Relaxed surfaces of Ge5Zn3Co8 (Pm-3m)

Miller indices refer to the conventional cell with roughly a = 5.7 Å. A slab's termination, or an adsorbate's site, needn't be the most stable one. Unless it was free, the lattice is the bulk crystal's, which may come from another functional.

A (110) slab (24 Co, 15 Ge and 9 Zn atoms, net moment 18.6 μB), relaxed in r2SCAN with the first 24 atoms held:
48
Lattice="5.7073 0 0 0 8.0713 0 0 0 24.1483" pbc="T T F"
Ge 0 0 5.502
Zn 0 4.036 5.609
Ge 2.854 0 5.781
Co 1.426 1.974 5.789
Co 4.281 1.974 5.789
Ge 2.854 4.036 5.778
Co 1.426 6.098 5.789
Co 4.281 6.098 5.789
Ge 0 1.978 7.735
Ge 0 6.093 7.735
Co 1.4 0 7.789
Co 4.307 0 7.789
Zn 2.854 2.024 7.783
Co 1.372 4.036 7.829
Co 4.336 4.036 7.829
Zn 2.854 6.048 7.783
Zn 0 0 9.796
Ge 2.854 0 9.796
Co 1.399 2.057 9.796
Co 4.308 2.057 9.796
Ge 0 4.036 9.796
Ge 2.854 4.036 9.796
Co 1.399 6.014 9.796
Co 4.308 6.014 9.796
Ge 0 2.012 11.811
Zn 2.854 2.015 11.815
Co 1.397 4.036 11.752
Co 4.31 4.036 11.752
Ge 0 6.06 11.811
Zn 2.854 6.056 11.815
Co 1.405 0 11.854
Co 4.302 0 11.854
Ge 0 0 13.819
Co 1.399 1.994 13.823
Co 4.308 1.994 13.823
Zn 0 4.036 13.778
Ge 2.854 4.036 13.8
Co 1.399 6.077 13.823
Co 4.308 6.077 13.823
Ge 2.854 0 13.87
Co 1.355 0 15.731
Co 4.352 0 15.731
Co 1.438 4.036 15.763
Co 4.269 4.036 15.763
Ge 0 2.043 15.954
Zn 2.854 1.971 16.033
Ge 0 6.028 15.954
Zn 2.854 6.101 16.033

A (110) slab with H added as an adsorbate (48 Co, 30 Ge, 1 H and 18 Zn atoms, net moment 34.2 μB), relaxed in r2SCAN with the first 48 atoms held:
97
Lattice="5.7073 8.0713 0 -5.7073 8.0713 0 0 0 24.1483" pbc="T T F"
Ge 0 0 5.502
Ge 0 8.071 5.502
Zn 0 4.036 5.609
Zn 0 12.107 5.609
Ge -2.854 4.036 5.778
Ge 2.854 4.036 5.778
Co -4.281 6.098 5.789
Co -1.426 6.098 5.789
Co 1.426 6.098 5.789
Co 4.281 6.098 5.789
Ge -2.854 8.071 5.781
Ge 2.854 8.071 5.781
Co -4.281 10.045 5.789
Co -1.426 10.045 5.789
Co 1.426 10.045 5.789
Co 4.281 10.045 5.789
Ge 0 1.978 7.735
Ge 0 6.093 7.735
Ge 0 10.049 7.735
Ge 0 14.165 7.735
Co -1.372 4.036 7.829
Co 1.372 4.036 7.829
Zn -2.854 6.048 7.783
Zn 2.854 6.048 7.783
Co -4.307 8.071 7.789
Co -1.4 8.071 7.789
Co 1.4 8.071 7.789
Co 4.307 8.071 7.789
Zn -2.854 10.095 7.783
Zn 2.854 10.095 7.783
Co -1.372 12.107 7.829
Co 1.372 12.107 7.829
Zn 0 0 9.796
Co -1.399 2.057 9.796
Co 1.399 2.057 9.796
Ge -2.854 4.036 9.796
Ge 0 4.036 9.796
Ge 2.854 4.036 9.796
Co -1.399 6.014 9.796
Co 1.399 6.014 9.796
Ge -2.854 8.071 9.796
Zn 0 8.071 9.796
Ge 2.854 8.071 9.796
Co -1.399 10.128 9.796
Co 1.399 10.128 9.796
Ge 0 12.107 9.796
Co -1.399 14.086 9.796
Co 1.399 14.086 9.796
Ge 0.003 2.016 11.81
Co -1.401 4.036 11.764
Co 1.403 4.036 11.759
Zn -2.854 6.055 11.808
Ge 0.003 6.055 11.81
Zn 2.854 6.054 11.807
Zn -2.854 10.088 11.807
Ge -0.003 10.087 11.81
Zn 2.854 10.088 11.808
Co -1.403 12.107 11.759
Co 1.401 12.107 11.764
Ge -0.003 14.127 11.81
Co -4.302 8.076 11.851
Co -1.405 8.076 11.851
Co 1.405 8.066 11.851
Co 4.302 8.066 11.851
Ge 0 0 13.818
Co -1.393 1.984 13.797
Ge -2.854 4.036 13.842
Zn 0.012 4.036 13.809
Ge 2.854 4.036 13.81
Co -1.393 6.088 13.797
Co 1.417 6.085 13.815
Co 4.29 6.085 13.815
Ge 0 8.071 13.818
Co -4.29 10.057 13.815
Co -1.417 10.057 13.815
Co 1.393 10.055 13.797
Zn -0.012 12.107 13.809
Co 1.393 14.159 13.797
Ge -2.854 8.059 13.869
Ge 2.854 8.084 13.869
Co -4.359 8.06 15.74
Co -1.349 8.06 15.74
Co 1.349 8.082 15.74
Co 4.359 8.082 15.74
Co -1.421 4.036 15.769
Co 1.448 4.036 15.797
Co -1.448 12.107 15.797
Co 1.421 12.107 15.769
Ge 0 2.065 15.922
Ge 0 6.007 15.922
Ge 0 10.136 15.922
Ge 0 14.078 15.922
Zn -2.854 6.076 16.012
Zn 2.854 6.124 16.004
Zn -2.854 10.019 16.004
Zn 2.854 10.067 16.012
H 2.854 4.036 16.7
